Relaxed point defects in K6Mo2O9 (Fm-3m)

Each is one defect in a periodic cell, named by the atoms that it adds and removes. Nearby atoms may have rearranged, and its site needn't be the most stable one. Unless it was free, the lattice is the bulk crystal's, which may come from another functional.

One interstitial O atom (K24Mo8O37), relaxed in r2SCAN with the lattice free:
69
Lattice="-11.1886 0 0 0 0 11.1886 -11.1886 11.2234 11.1885" pbc="T T T"
O -7.391 1.703 1.816
O -3.771 1.703 1.816
Mo -8.382 2.786 2.807
Mo -2.78 2.786 2.807
O -12.929 1.8 3.847
O -9.422 1.8 3.847
O -7.343 3.81 3.81
O -3.819 3.81 3.81
K -5.581 2.687 5.6
K -11.175 2.94 5.6
K -13.871 5.599 5.6
O -11.175 5.599 5.6
K -8.48 5.599 5.6
O -12.929 1.8 7.354
O -9.422 1.8 7.354
O -7.343 3.81 7.39
O -3.819 3.81 7.39
O -18.532 7.388 7.39
O -15.008 7.388 7.39
K -11.175 5.599 8.296
Mo -8.382 2.786 8.393
Mo -2.78 2.786 8.393
Mo -19.571 8.412 8.393
Mo -13.968 8.412 8.393
K -5.581 5.599 8.592
O -7.391 1.703 9.384
O -3.771 1.703 9.384
O -12.965 3.81 9.432
O -9.385 3.81 9.432
O -12.965 7.388 9.432
O -9.385 7.388 9.432
K -5.581 2.465 11.194
K -11.175 2.687 11.194
O -5.581 4.86 11.194
K -14.167 5.599 11.194
K -8.183 5.599 11.194
O -16.77 6.338 11.194
K -11.175 8.511 11.194
K -16.77 8.733 11.194
K -19.745 11.21 11.194
K -13.794 11.21 11.194
O -11.175 11.21 11.194
O -12.965 3.81 12.956
O -9.385 3.81 12.956
O -12.965 7.388 12.956
O -9.385 7.388 12.956
O -18.58 9.495 13.005
O -14.959 9.495 13.005
K -5.581 5.599 13.797
K -11.175 11.21 13.895
Mo -19.571 8.412 13.996
Mo -13.968 8.412 13.996
K -11.175 5.599 14.093
K -16.77 11.21 14.17
O -18.532 7.388 14.999
O -15.008 7.388 14.999
O -12.929 9.398 15.035
O -9.422 9.398 15.035
K -11.175 8.258 16.789
K -16.77 8.511 16.789
K -19.47 11.21 16.789
O -16.77 11.21 16.789
K -14.069 11.21 16.789
O -12.929 9.398 18.542
O -9.422 9.398 18.542
K -16.77 11.21 19.407
K -11.175 11.21 19.682
O -18.58 9.495 20.573
O -14.959 9.495 20.573
